Relaxed point defects in Sr4Ti3Nb2O15 (R-3m)

Each is one defect in a periodic cell, named by the atoms that it adds and removes. Nearby atoms may have rearranged, and its site needn't be the most stable one. Unless it was free, the lattice is the bulk crystal's, which may come from another functional.

O in place of one Nb atom (Nb5O46Sr12Ti9, charge -3), loosely relaxed in r2SCAN:
72
Lattice="0 -9.6141 0 -8.3261 -4.8071 0 0 3.2047 -11.3637" pbc="T T T"
O -1.489 -7.067 -10.363
Sr -5.52 -9.591 -10.266
O -7.025 -7.071 -10.331
Sr -2.734 -4.794 -10.251
O -4.238 -2.322 -10.345
O -8.214 -9.594 -10.228
Sr -8.305 -4.758 -10.241
O -5.375 -4.792 -10.231
O -2.679 -0.01 -10.188
O -4.233 -7.294 -10.147
O -1.503 -2.573 -10.133
O -7.025 -2.513 -10.139
Ti -5.578 -3.182 -9.164
Ti -2.784 -7.973 -9.09
Ti -0.005 -3.182 -9.08
O -6.699 -8.625 -8.147
O -2.829 -6.324 -8.061
O -3.952 -3.815 -8.068
O -0.095 -1.588 -8.12
O -5.571 -1.543 -8.103
O -1.19 0.951 -8.101
O -3.973 -8.873 -7.994
Sr -5.523 -6.397 -8.014
O -6.76 -4.183 -8.048
Sr -2.73 -1.505 -8
O -1.179 -4.169 -7.858
Sr -8.322 -11.224 -7.708
Nb -5.586 -9.618 -6.835
Nb -8.276 -4.729 -6.794
Nb -2.8 -4.733 -6.824
O -6.977 -10.219 -5.829
O -6.918 -5.807 -5.768
O -4.142 -0.933 -5.751
O -4.216 -5.495 -5.721
O -8.03 -3.278 -5.747
O -1.367 -0.749 -5.656
O -5.311 -8.044 -5.623
O -1.526 -5.911 -5.559
O -2.577 -3.253 -5.588
O -2.136 -7.091 -4.963
Nb -5.572 -6.453 -4.541
Nb -2.802 -1.554 -4.511
Sr -5.997 -9.871 -3.576
O -1.564 -7.203 -3.634
Sr -0.003 0.31 -3.509
O -6.994 -7.142 -3.386
Sr -2.617 -4.843 -3.414
O -4.229 -2.3 -3.375
O -2.706 -9.638 -3.299
O -5.501 -4.844 -3.324
O -4.273 -7.255 -3.188
O -1.529 -2.441 -3.187
O -0.069 -4.764 -3.119
O -6.991 -12.097 -3.046
Ti -5.575 -3.219 -2.283
Ti -0.028 -3.2 -2.298
Ti -2.855 -8.022 -2.218
O -1.155 -8.625 -1.289
O -6.729 -8.696 -1.177
O -2.675 -6.38 -1.189
O -3.934 -3.928 -1.19
Sr -8.32 -11.157 -1.115
O -5.47 -11.198 -1.06
Sr -5.576 -6.389 -1.11
O -8.3 -6.347 -1.076
Sr -2.769 -1.61 -1.083
O -3.936 -8.877 -0.982
O -6.699 -4.116 -0.944
O -1.212 -4.015 -0.899
Ti -8.32 -14.383 -0.031
Ti -5.569 -9.619 -0.022
Ti -2.746 -4.767 -0.018

O in place of one Nb atom (Nb5O46Sr12Ti9, charge -5), loosely relaxed in r2SCAN:
72
Lattice="0 -9.6141 0 -8.3261 -4.8071 0 0 3.2047 -11.3637" pbc="T T T"
O -8.084 -9.592 -10.271
Sr -5.53 -9.63 -10.282
O -6.997 -7.047 -10.296
Sr -8.281 -4.784 -10.263
Sr -2.756 -4.801 -10.271
O -1.439 -2.601 -10.343
O -4.203 -2.297 -10.307
O -4.224 -7.401 -10.221
O -1.462 -7.023 -10.209
O -5.349 -4.823 -10.215
O -6.98 -2.546 -10.188
O -2.526 -0.033 -10.199
Ti -2.753 -8.03 -9.106
Ti -5.51 -3.208 -9.115
Ti -0.016 -3.189 -9.135
O -3.984 -8.99 -8.059
O -6.759 -8.642 -8.131
O -2.969 -6.376 -8.057
O -6.798 -4.206 -8.052
O -1.314 -4.145 -8.132
O -4.01 -3.807 -8.105
O -5.618 -1.559 -8.075
O -0.167 -1.599 -8.13
O -1.209 0.956 -8.072
Sr -5.544 -6.408 -8.024
Sr -2.736 -1.606 -8.015
Sr -8.311 -11.192 -7.715
Nb -5.586 -9.596 -6.83
Nb -2.755 -4.86 -6.789
Nb -8.258 -4.722 -6.775
O -6.909 -10.296 -5.801
O -5.426 -7.911 -5.78
O -1.379 -5.5 -5.803
O -8.199 -3.236 -5.753
O -6.934 -5.695 -5.652
O -4.207 -5.527 -5.658
O -2.762 -3.141 -5.708
O -1.385 -0.765 -5.678
O -4.162 -10.35 -5.609
Nb -5.522 -6.459 -4.463
Nb -2.77 -1.582 -4.536
O -2.524 -7.191 -4.051
Sr -5.861 -9.974 -3.566
Sr -2.376 -4.825 -3.507
Sr -0.035 0.245 -3.492
O -1.298 -7.21 -3.272
O -7.105 -6.785 -3.276
O -1.468 -2.474 -3.291
O -4.165 -2.297 -3.307
O -6.894 -12.246 -3.177
O -2.582 -9.7 -3.21
O -8.186 -9.493 -3.175
O -4.72 -7.706 -3.162
O -5.105 -4.941 -3.222
Ti -2.889 -8.005 -2.348
Ti -8.271 -7.949 -2.303
Ti -5.512 -3.288 -2.292
O -2.957 -6.348 -1.298
Sr -8.285 -11.192 -1.178
O -5.65 -11.186 -1.121
O -6.792 -8.61 -1.096
O -1.253 -8.632 -1.09
Sr -5.547 -6.42 -1.061
O -6.758 -4.212 -1.066
O -1.288 -4.094 -1.083
Sr -2.742 -1.574 -1.094
O -3.981 -8.937 -0.985
O -4.017 -3.771 -1.001
O -0.169 -1.591 -0.99
Ti -5.532 -9.621 -0.054
Ti -2.743 -4.774 -0.068
Ti -0.009 -9.583 -0.006

O in place of one Nb atom (Nb5O46Sr12Ti9, charge -2, atomic moments summing to 0.9 μB), loosely relaxed in r2SCAN:
72
Lattice="0 -9.6141 0 -8.3261 -4.8071 0 0 3.2047 -11.3637" pbc="T T T"
O -7.026 -7.128 -10.352
O -1.486 -7.102 -10.378
O -4.235 -2.407 -10.399
Sr -5.521 -9.579 -10.282
Sr -8.305 -4.757 -10.251
Sr -2.75 -4.788 -10.252
O -8.29 -9.61 -10.205
O -5.45 -4.809 -10.215
O -2.764 -0.019 -10.172
O -4.222 -7.24 -10.14
O -7.037 -2.479 -10.115
O -1.51 -2.542 -10.11
Ti -5.591 -3.168 -9.178
Ti -2.796 -7.967 -9.085
Ti -0.021 -3.179 -9.065
O -6.703 -8.649 -8.156
O -5.464 -1.508 -8.17
O -3.956 -3.817 -8.06
O -0.01 -1.566 -8.143
O -1.195 0.915 -8.116
Sr -5.551 -6.395 -8.026
O -2.72 -6.303 -8.048
O -6.759 -4.113 -8.009
Sr -2.728 -1.461 -7.996
Sr -8.32 -11.218 -7.856
O -3.983 -8.78 -7.946
O -1.179 -4.118 -7.813
Nb -2.83 -4.703 -6.852
Nb -5.593 -9.638 -6.848
Nb -8.263 -4.715 -6.786
O -6.99 -10.317 -5.901
O -6.881 -5.799 -5.778
O -4.131 -0.966 -5.781
O -4.148 -5.591 -5.715
O -8.095 -3.297 -5.69
O -1.368 -0.803 -5.697
O -5.369 -8.125 -5.552
O -1.438 -5.878 -5.479
O -2.599 -3.311 -5.518
O -1.888 -7.053 -4.965
Nb -5.564 -6.472 -4.539
Nb -2.809 -1.542 -4.517
O -1.507 -7.154 -3.675
Sr -6.074 -9.907 -3.62
Sr -8.283 -4.632 -3.464
O -2.739 -9.588 -3.352
O -6.96 -7.169 -3.367
O -4.209 -2.317 -3.359
O -5.548 -4.842 -3.332
Sr -2.708 -4.745 -3.338
O -4.192 -7.16 -3.208
O -1.492 -2.353 -3.173
O -0.123 -4.757 -3.111
O -7.031 -12.114 -3.031
Ti -5.596 -3.214 -2.286
Ti -0.037 -3.202 -2.285
Ti -2.881 -8.042 -2.194
O -1.177 -8.664 -1.316
O -6.759 -8.726 -1.18
O -2.592 -6.383 -1.213
O -3.961 -3.971 -1.189
O -5.443 -11.201 -1.07
Sr -5.595 -6.392 -1.126
Sr -0.003 -6.358 -1.103
O -8.245 -6.335 -1.076
Sr -2.792 -1.617 -1.077
O -3.966 -8.829 -0.984
O -6.721 -4.087 -0.931
O -1.245 -3.96 -0.89
Ti -5.603 -9.631 -0.019
Ti -0.008 -9.577 -0.038
Ti -2.759 -4.777 -0.006

O in place of one Nb atom (Nb5O46Sr12Ti9, charge -4, atomic moments summing to 0.8 μB), loosely relaxed in r2SCAN:
72
Lattice="0 -9.6141 0 -8.3261 -4.8071 0 0 3.2047 -11.3637" pbc="T T T"
Ti -8.316 -11.196 -11.347
O -4.204 -2.34 -10.368
O -8.119 -9.585 -10.263
Sr -5.52 -9.642 -10.286
O -7.009 -7.045 -10.321
O -1.469 -7.047 -10.263
Sr -8.294 -4.766 -10.253
O -1.451 -2.587 -10.311
O -4.236 -7.36 -10.2
O -5.384 -4.82 -10.229
Sr -2.744 -4.809 -10.24
O -6.996 -2.519 -10.164
O -2.599 -0.036 -10.19
Ti -2.764 -8.027 -9.091
Ti -5.508 -3.229 -9.11
Ti -0.022 -3.19 -9.101
O -6.745 -8.653 -8.154
O -2.913 -6.359 -8.059
O -1.307 -4.117 -8.097
O -4.001 -3.824 -8.132
O -0.126 -1.582 -8.137
O -5.544 -1.549 -8.095
O -1.201 0.953 -8.102
O -3.978 -8.936 -8.024
Sr -5.546 -6.41 -8.002
O -6.794 -4.168 -8.029
Sr -2.731 -1.602 -8.016
Sr -8.324 -11.189 -7.71
Nb -5.591 -9.617 -6.839
Nb -2.749 -4.854 -6.771
Nb -8.272 -4.709 -6.757
O -6.911 -10.321 -5.813
O -5.478 -7.92 -5.773
O -1.387 -5.462 -5.761
O -8.271 -3.23 -5.729
O -2.827 -3.131 -5.703
O -1.399 -0.795 -5.702
O -4.172 -10.306 -5.579
O -6.931 -5.649 -5.643
O -4.189 -5.561 -5.65
Nb -5.547 -6.475 -4.48
Nb -2.787 -1.58 -4.541
O -2.407 -7.29 -4.131
Sr -5.931 -9.944 -3.558
O -1.268 -7.142 -3.461
Sr -2.512 -4.759 -3.486
Sr -8.297 -4.661 -3.42
O -7.096 -6.917 -3.33
O -1.502 -2.493 -3.276
O -4.19 -2.269 -3.314
O -2.526 -9.689 -3.213
O -4.604 -7.63 -3.172
O -5.213 -4.918 -3.249
O -6.951 -12.228 -3.133
O -8.28 -9.559 -3.132
Ti -2.874 -8.088 -2.262
Ti -8.305 -8.002 -2.291
Ti -5.537 -3.264 -2.291
O -2.821 -6.335 -1.379
O -6.757 -8.638 -1.152
Sr -8.297 -11.199 -1.128
O -5.604 -11.194 -1.107
O -1.224 -8.617 -1.137
Sr -5.545 -6.421 -1.075
O -3.98 -3.817 -1.075
Sr -2.734 -1.603 -1.081
O -3.938 -8.913 -0.98
O -6.735 -4.189 -1.037
O -1.254 -4.029 -1.002
O -0.104 -1.551 -1.048
Ti -2.742 -4.777 -0.054
Ti -5.568 -9.641 -0.021

Sr in place of one O atom (Nb6O44Sr13Ti9, charge +4), loosely relaxed in r2SCAN:
72
Lattice="0 -9.6141 0 -8.3261 -4.8071 0 0 3.2047 -11.3637" pbc="T T T"
Ti -5.481 -6.439 -11.281
Ti -0.01 -6.407 -11.35
Sr -5.577 -9.611 -10.283
O -6.927 -2.451 -10.332
O -1.345 -2.369 -10.327
O -8.312 -9.627 -10.166
O -6.916 -7.201 -10.192
O -4.134 -7.197 -10.248
O -1.35 -7.244 -10.177
O -5.526 -4.811 -10.185
Sr -2.775 -4.778 -10.246
O -4.133 -2.415 -10.187
O -2.757 0.003 -10.202
Sr -0.008 0.015 -10.215
Ti -0.047 -3.165 -9.165
Ti -2.757 -8.023 -9.057
Ti -5.553 -3.187 -9.119
O -4.258 -8.761 -8.07
O -2.817 -6.314 -8.051
O -7.046 -3.972 -8.056
Sr -2.798 -1.579 -8.104
O -5.662 -1.525 -8.098
Sr -5.537 -6.378 -8.004
Sr -0.027 -6.415 -8.023
O -1.463 -3.875 -8
O -0.102 -1.57 -7.998
O -7.032 -8.74 -7.888
O -4.204 -3.923 -7.89
O -1.474 0.785 -7.891
Nb -5.595 -9.592 -6.889
Nb -8.301 -4.757 -6.806
Nb -2.821 -4.806 -6.819
O -6.846 -5.715 -5.841
O -1.227 -5.601 -5.85
O -4.079 -0.844 -5.816
Sr -8.292 -8.028 -5.739
O -6.885 -10.36 -5.595
O -5.575 -8.058 -5.607
O -4.081 -5.614 -5.573
O -8.286 -3.26 -5.565
O -2.5 -3.295 -5.394
O -1.161 -0.994 -5.396
Nb -2.898 -1.518 -4.615
Nb -5.527 -6.387 -4.496
Nb -0.029 -6.419 -4.512
O -7.157 -7.137 -3.469
O -0.167 -4.639 -3.462
O -6.935 -11.87 -3.271
Sr -5.555 -9.607 -3.322
O -4.273 -7.271 -3.27
O -1.392 -7.147 -3.299
Sr -2.851 -4.868 -3.319
O -5.599 -4.813 -3.305
Sr -8.294 -4.698 -3.31
O -2.633 -9.743 -3.238
O -3.97 -2.438 -3.233
Ti -2.784 -8.021 -2.188
Ti -5.555 -3.172 -2.219
Ti -8.243 -8.049 -2.127
O -1.505 -3.89 -1.255
O -0.15 -1.546 -1.254
O -5.546 -11.19 -1.1
O -6.968 -8.784 -1.12
O -4.18 -8.808 -1.108
Sr -5.516 -6.379 -1.055
O -2.826 -6.383 -1.127
Sr -0.008 -6.444 -1.069
O -6.978 -3.953 -1.122
O -1.423 -8.734 -1.032
O -4.246 -4.016 -1.047
Sr -2.809 -1.568 -1.004
Ti -2.8 -4.77 -0.024

Sr in place of one Ti atom (Nb6O45Sr13Ti8, charge -2), loosely relaxed in r2SCAN:
72
Lattice="0 -9.6141 0 -8.3261 -4.8071 0 0 3.2047 -11.3637" pbc="T T T"
Ti -8.306 -11.21 -11.315
Ti -5.54 -6.402 -11.326
Ti -2.767 -1.607 -11.33
O -6.629 -7.465 -10.352
O -1.288 -2.062 -10.398
O -1.299 -7.428 -10.298
O -3.997 -7.043 -10.324
O -0.32 -4.936 -10.338
O -5.7 -4.822 -10.276
Sr -2.836 -4.796 -10.271
O -4.059 -2.548 -10.281
O -6.843 -2.275 -10.291
O -2.989 0.021 -10.279
Sr -5.514 -9.705 -10.237
Sr -8.256 -4.746 -10.237
Ti -2.761 -8.048 -9.132
Ti -5.547 -3.19 -8.96
Sr -8.288 -8.002 -8.798
O -6.888 -9.579 -8.062
O -4.254 -8.728 -8.088
Sr -5.382 -6.47 -8.06
O -1.98 -3.813 -8.111
O -1.434 0.681 -8.103
Sr -0.184 -6.508 -8.019
O -2.695 -6.428 -8.048
O -7.754 -5.98 -8.035
O -4.415 -4.302 -8.034
O -7.074 -3.609 -8.012
O -5.113 -1.677 -7.987
Sr -2.764 -1.489 -7.987
Nb -5.525 -9.625 -6.775
Nb -2.837 -4.819 -6.776
Nb -8.28 -4.747 -6.733
O -5.714 -7.863 -5.936
O -0.066 -7.829 -5.799
O -1.449 -0.832 -5.848
O -4.293 -5.591 -5.712
O -1.383 -5.521 -5.705
O -4.152 -10.365 -5.608
O -2.864 -3.218 -5.65
O -6.855 -10.278 -5.452
O -7.094 -5.452 -5.402
Nb -8.291 -11.185 -4.489
Nb -5.581 -6.447 -4.486
Nb -2.731 -1.629 -4.502
O -6.907 -11.991 -3.359
O -6.804 -7.471 -3.353
O -1.303 -7.337 -3.35
O -4.094 -7.165 -3.449
O -1.229 -2.245 -3.441
Sr -5.489 -9.662 -3.307
O -2.883 -9.673 -3.32
O -0.207 -4.878 -3.25
Sr -2.796 -4.843 -3.324
O -4.022 -2.559 -3.32
O -5.645 -4.921 -3.239
Sr -8.293 -4.764 -3.246
Ti -2.744 -8.031 -2.245
Ti -5.521 -3.203 -2.202
Ti -0.005 -3.22 -2.203
O -5.366 -11.183 -1.26
O -1.48 -8.968 -1.19
O -4.237 -8.648 -1.195
O -8.142 -6.413 -1.21
O -2.638 -6.388 -1.191
O -1.548 -3.78 -1.241
O -7.065 -8.956 -1.096
O -4.282 -4.114 -1.119
O -7.013 -3.846 -1.122
Sr -2.773 -1.585 -1.081
Sr -8.316 -11.228 -0.999
Sr -5.529 -6.42 -1.038

Sr in place of one Nb atom (Nb5O45Sr13Ti9, charge -3), loosely relaxed in r2SCAN:
72
Lattice="0 -9.6141 0 -8.3261 -4.8071 0 0 3.2047 -11.3637" pbc="T T T"
Ti -5.477 -6.429 -11.353
Ti -2.766 -1.59 -11.346
Sr -5.509 -9.667 -10.303
O -6.947 -7.17 -10.319
Sr -8.265 -4.841 -10.3
Sr -2.749 -4.79 -10.287
O -0.127 -4.762 -10.306
O -5.634 -4.731 -10.349
O -3.005 0.073 -10.328
O -1.287 -7.327 -10.157
O -4.106 -2.459 -10.23
O -6.873 -2.276 -10.196
O -1.373 -2.279 -10.17
O -4.096 -7.005 -10.138
Ti -2.72 -8.09 -9.066
Ti -8.246 -7.994 -9.103
Ti -5.529 -3.281 -9.097
O -6.766 -8.832 -8.332
O -1.44 0.385 -8.28
Sr -8.236 -11.115 -8.179
O -4.121 -4.147 -8.186
O -6.897 -4.159 -8.11
Sr -2.768 -1.693 -8.059
O -4.144 -8.779 -8.007
O -8.173 -6.506 -7.964
Sr -5.508 -6.45 -8.036
O -1.344 -4.043 -7.996
O -5.404 -1.641 -7.975
O -2.599 -6.472 -7.929
Nb -5.537 -9.654 -6.809
Nb -2.729 -4.852 -6.812
Nb -0.037 -0.008 -6.83
O -0.244 -7.868 -6.396
O -7.204 -10.01 -6.158
O -4.46 -5.417 -5.861
O -2.896 -3.02 -5.882
O -5.574 -7.88 -5.78
O -1.546 -0.66 -5.699
O -4.42 -10.394 -5.417
O -7.157 -5.475 -5.446
O -1.879 -5.489 -5.346
Sr -8.257 -11.317 -4.642
Nb -5.527 -6.365 -4.588
Nb -2.787 -1.636 -4.536
O -4.072 -7.061 -3.404
O -1.325 -2.27 -3.372
O -2.952 -9.684 -3.264
Sr -5.492 -9.52 -3.271
O -6.839 -7.3 -3.313
O -5.672 -4.824 -3.28
O -3.967 -2.605 -3.253
Sr -8.311 -4.951 -3.238
Sr -2.759 -4.803 -3.208
O -6.615 -11.705 -3.11
O -1.185 -7.621 -3.066
O -0.271 -4.795 -3.101
Ti -8.28 -8.083 -2.272
Ti -2.714 -8.038 -2.276
Ti -5.528 -3.206 -2.262
O -6.952 -8.916 -1.155
Sr -8.278 -11.213 -1.124
O -4.254 -8.701 -1.135
O -8.185 -6.39 -1.084
Sr -5.526 -6.42 -1.086
O -2.621 -6.426 -1.106
O -4.213 -4.2 -1.097
O -7.018 -3.906 -1.118
Sr -2.747 -1.627 -1.069
O -5.284 -11.272 -0.951
O -1.549 -9.037 -0.979
O -1.452 -3.825 -1.015
Ti -0.011 -0.009 -0.002

Ti in place of one O atom (Nb6O44Sr12Ti10, charge +4), loosely relaxed in r2SCAN:
72
Lattice="0 -9.6141 0 -8.3261 -4.8071 0 0 3.2047 -11.3637" pbc="T T T"
Ti -5.503 -6.39 -11.276
Ti -0.014 -6.375 -11.256
Ti -2.786 -1.581 -11.313
O -6.945 -7.181 -10.275
O -4.154 -7.229 -10.257
O -6.958 -2.485 -10.298
O -1.386 -2.434 -10.339
O -8.277 -9.639 -10.191
Sr -5.554 -9.581 -10.231
O -1.373 -7.208 -10.192
Sr -8.314 -4.767 -10.213
O -5.505 -4.82 -10.236
Sr -2.762 -4.769 -10.232
O -4.149 -2.391 -10.22
O -2.696 -0.001 -10.242
Ti -8.302 -7.929 -9.068
Ti -2.781 -7.999 -9.022
Ti -5.506 -3.136 -9.045
O -4.175 -8.829 -8.08
O -2.876 -6.324 -8.081
Sr -2.752 -1.557 -8.056
O -5.651 -1.536 -8.138
O -0.134 -1.529 -8.142
Sr -8.279 -11.173 -8.012
O -6.897 -8.695 -7.972
Sr -5.514 -6.38 -8.012
O -6.924 -4.061 -8
O -1.395 -3.98 -8.04
O -4.108 -3.892 -7.935
O -1.376 0.838 -7.886
Nb -5.564 -9.574 -6.778
Nb -2.708 -4.803 -6.831
Nb -8.264 -4.749 -6.798
O -6.982 -6.061 -5.915
O -1.339 -5.88 -5.921
O -4.016 -0.994 -5.917
O -6.907 -10.482 -5.737
O -4.179 -5.487 -5.627
O -5.429 -8.154 -5.529
O -8.179 -3.363 -5.482
O -1.141 -1.089 -5.534
O -2.222 -3.365 -5.419
Ti -0.264 -2.779 -4.991
Nb -0.036 -6.406 -4.525
Nb -5.521 -6.312 -4.545
Nb -2.891 -1.568 -4.511
O -0.216 -4.464 -3.793
O -7.31 -7.095 -3.601
O -5.731 -4.804 -3.373
O -2.679 -9.706 -3.329
Sr -5.563 -9.574 -3.299
O -4.359 -7.202 -3.26
O -1.408 -7.068 -3.307
Sr -2.859 -4.857 -3.296
O -4.027 -2.499 -3.303
O -6.989 -11.766 -3.239
Sr -0.037 0.146 -3.224
Ti -2.806 -7.971 -2.146
Ti -5.588 -3.169 -2.14
Ti -0.02 -3.188 -2.122
O -6.946 -8.802 -1.259
O -1.475 -4.009 -1.297
O -4.167 -8.85 -1.159
O -0.138 -1.588 -1.216
O -5.517 -11.221 -1.118
O -1.419 -8.743 -1.086
O -2.865 -6.417 -1.127
O -6.977 -3.976 -1.127
O -4.237 -4.032 -1.104
Sr -5.547 -6.356 -1.021
Sr -0.006 -6.432 -1.007
Sr -2.814 -1.56 -0.982

Ti in place of one O atom (Nb6O44Sr12Ti10, charge +6), loosely relaxed in r2SCAN:
72
Lattice="0 -9.6141 0 -8.3261 -4.8071 0 0 3.2047 -11.3637" pbc="T T T"
Ti -5.455 -6.415 -11.306
Ti -0.002 -6.403 -11.269
Ti -2.792 -1.553 -11.348
Sr -5.545 -9.589 -10.273
Sr -2.752 -4.772 -10.258
O -6.945 -2.441 -10.287
O -1.372 -2.402 -10.345
O -8.287 -9.633 -10.19
O -1.344 -7.267 -10.187
O -6.945 -7.186 -10.218
O -4.159 -7.21 -10.244
O -5.588 -4.798 -10.24
O -4.165 -2.397 -10.207
O -2.76 -0.026 -10.232
Sr -0.009 0.03 -10.221
Ti -0.003 -3.134 -9.164
Ti -5.495 -3.2 -9.129
Ti -2.773 -7.957 -8.984
O -2.78 -6.335 -8.126
O -1.473 -3.926 -8.074
Sr -2.812 -1.572 -8.099
O -0.158 -1.551 -8.059
O -5.611 -1.507 -8.083
O -4.285 -8.716 -7.998
Sr -5.486 -6.354 -8.038
Sr -0.02 -6.375 -8.036
O -7.046 -3.977 -7.97
O -4.213 -3.989 -7.993
O -7.036 -8.718 -7.893
O -1.499 0.747 -7.82
Nb -5.65 -9.613 -6.895
Nb -8.285 -4.823 -6.861
Nb -2.705 -4.723 -6.833
O -6.908 -5.912 -5.861
O -6.944 -10.611 -5.755
O -4.114 -5.805 -5.794
O -1.334 -5.708 -5.848
O -4.049 -10.258 -5.733
O -2.772 -3.312 -5.529
O -6.055 -8.185 -5.375
O -0.095 1.358 -5.42
O -0.965 -1.479 -5.252
Ti -7.902 -7.653 -5.037
Nb -0.017 -6.541 -4.619
Nb -5.376 -6.294 -4.55
Nb -2.887 -1.502 -4.588
O -0.213 -4.195 -3.871
O -7.239 -6.941 -3.469
O -5.527 -4.759 -3.44
O -6.976 -11.787 -3.259
O -2.535 -9.696 -3.333
Sr -5.487 -9.646 -3.303
O -4.293 -7.296 -3.328
Sr -2.782 -4.811 -3.34
O -1.379 -6.971 -3.235
Sr -8.31 -4.682 -3.215
O -3.929 -2.372 -3.245
Ti -2.734 -7.957 -2.168
Ti -5.558 -3.163 -2.161
Ti -8.28 -8.03 -2.092
O -6.949 -8.849 -1.251
O -1.45 -4.01 -1.32
O -6.93 -4.01 -1.161
O -0.133 -1.613 -1.202
O -5.54 -11.229 -1.089
O -4.165 -8.859 -1.147
O -1.393 -8.743 -1.069
Sr -5.514 -6.364 -1.055
O -2.897 -6.424 -1.119
O -4.208 -4.017 -1.12
Sr -8.308 -11.262 -1.037
Sr -2.791 -1.544 -0.979

Ti in place of one O atom (Nb6O44Sr12Ti10, charge +5, atomic moments summing to 0.8 μB), loosely relaxed in r2SCAN:
72
Lattice="0 -9.6141 0 -8.3261 -4.8071 0 0 3.2047 -11.3637" pbc="T T T"
Ti -5.483 -6.39 -11.268
Ti -0.002 -6.385 -11.26
Ti -2.788 -1.57 -11.345
O -6.96 -7.165 -10.255
O -6.973 -2.495 -10.296
O -1.39 -2.43 -10.345
O -8.287 -9.641 -10.187
Sr -5.56 -9.581 -10.247
O -4.161 -7.233 -10.241
O -1.38 -7.217 -10.182
Sr -8.32 -4.763 -10.21
O -5.511 -4.819 -10.218
Sr -2.757 -4.766 -10.243
O -4.156 -2.386 -10.23
O -2.706 -0.002 -10.244
Ti -0.01 -3.099 -9.104
Ti -2.778 -7.995 -9.022
Ti -5.492 -3.13 -9.046
O -4.19 -8.819 -8.052
O -2.873 -6.313 -8.075
O -5.661 -1.518 -8.146
Sr -2.797 -1.546 -8.112
O -0.203 -1.541 -8.093
Sr -8.297 -11.186 -8.014
O -6.932 -8.658 -7.957
Sr -5.504 -6.344 -8.017
O -6.942 -4.061 -7.972
O -1.404 -3.98 -8.028
O -4.114 -3.871 -7.931
O -1.402 0.826 -7.858
Nb -5.626 -9.531 -6.824
Nb -8.27 -4.75 -6.797
Nb -2.699 -4.804 -6.827
O -6.997 -6.117 -5.932
O -1.367 -5.859 -5.882
O -4.069 -0.983 -5.886
O -6.957 -10.494 -5.786
O -4.202 -5.483 -5.643
O -5.535 -8.189 -5.475
O -8.201 -3.373 -5.469
O -2.175 -3.326 -5.386
O -1.071 -1.103 -5.347
Ti -0.09 -2.809 -5.117
Nb -2.912 -1.567 -4.589
Nb -0.013 -6.415 -4.525
Nb -5.508 -6.305 -4.537
O -0.16 -4.45 -3.79
O -7.327 -7.061 -3.588
O -5.725 -4.799 -3.374
O -2.691 -9.731 -3.348
Sr -5.528 -9.591 -3.284
O -4.351 -7.199 -3.271
O -1.389 -7.067 -3.292
Sr -2.836 -4.869 -3.322
O -3.979 -2.507 -3.316
O -6.965 -11.771 -3.25
Sr -0.033 0.146 -3.225
Ti -2.785 -7.981 -2.15
Ti -5.571 -3.169 -2.152
Ti -8.288 -8.031 -2.123
O -1.463 -4.009 -1.33
O -6.94 -8.803 -1.233
O -0.144 -1.606 -1.238
O -5.512 -11.221 -1.112
O -4.169 -8.846 -1.148
O -1.422 -8.756 -1.089
O -2.863 -6.419 -1.135
O -6.964 -3.974 -1.123
O -4.223 -4.033 -1.118
Sr -8.325 -11.256 -1.014
Sr -5.532 -6.356 -1.013
Sr -2.803 -1.561 -0.996

Ti in place of one Sr atom (Nb6O45Sr11Ti10, charge +2), loosely relaxed in r2SCAN:
72
Lattice="0 -9.6141 0 -8.3261 -4.8071 0 0 3.2047 -11.3637" pbc="T T T"
Sr -5.4 -9.526 -10.394
O -8.153 -9.64 -10.259
O -3.969 -7.145 -10.308
Sr -2.76 -4.805 -10.293
O -5.499 -4.723 -10.261
O -1.283 -2.408 -10.271
O -6.854 -2.223 -10.253
Sr 0 0.002 -10.285
O -2.638 0.14 -10.304
O -6.792 -7.23 -10.044
O -4.097 -2.276 -10.046
O -1.029 -7.019 -9.693
Ti -2.769 -8.013 -9.087
Ti -8.286 -7.896 -9.081
Ti -5.419 -3.233 -9.079
Ti -7.785 -10.913 -8.899
O -4.337 -8.903 -8.188
O -7.057 -4.074 -8.161
O -1.498 -4.083 -8.15
O -7.217 -9.196 -8.027
Sr -5.534 -6.333 -7.975
O -6.014 -1.67 -8.006
Sr -2.698 -1.643 -7.979
O -3 -6.454 -7.928
O -4.216 -3.983 -7.928
O -0.012 -1.664 -7.936
O -1.54 0.621 -7.928
Nb -2.655 -4.897 -6.867
Nb -0.011 0.139 -6.883
Nb -5.557 -9.627 -6.826
O -5.613 -7.983 -5.819
O -4.151 -0.861 -5.836
O -6.966 -5.586 -5.668
O -2.754 -3.235 -5.673
O -4.169 -5.577 -5.626
O -1.414 -5.595 -5.568
O -8.312 -3.226 -5.6
O -1.354 -0.809 -5.621
O -6.835 -10.349 -5.46
Nb -8.267 -11.191 -4.575
Nb -5.557 -6.351 -4.61
Nb -2.715 -1.644 -4.609
Sr -8.325 -4.802 -3.482
Sr -5.522 -9.604 -3.36
Sr -2.77 -4.824 -3.406
O -6.962 -12.001 -3.28
O -2.816 -9.64 -3.333
O -4.187 -7.213 -3.346
O -5.551 -4.84 -3.311
O -0.013 -4.846 -3.258
O -4.157 -2.391 -3.309
O -1.409 -2.381 -3.291
O -6.912 -7.21 -3.243
O -1.335 -7.225 -3.215
Ti -2.799 -8.012 -2.368
Ti -5.537 -3.192 -2.35
Ti -8.311 -8.043 -2.316
O -4.252 -8.814 -1.171
O -7.039 -4.072 -1.23
O -1.448 -4.058 -1.165
Sr -2.818 -1.631 -1.184
Sr -8.302 -11.203 -1.124
O -5.583 -11.237 -1.071
Sr -5.516 -6.404 -1.137
O -4.21 -4.028 -1.078
O -7.006 -8.862 -1.02
O -1.516 -8.902 -0.996
O -2.858 -6.435 -1.044
O -0.101 -1.682 -0.98
Ti -0.023 -0.013 -0.208
Ti -5.52 -9.587 -0.051
Ti -2.746 -4.81 -0.071
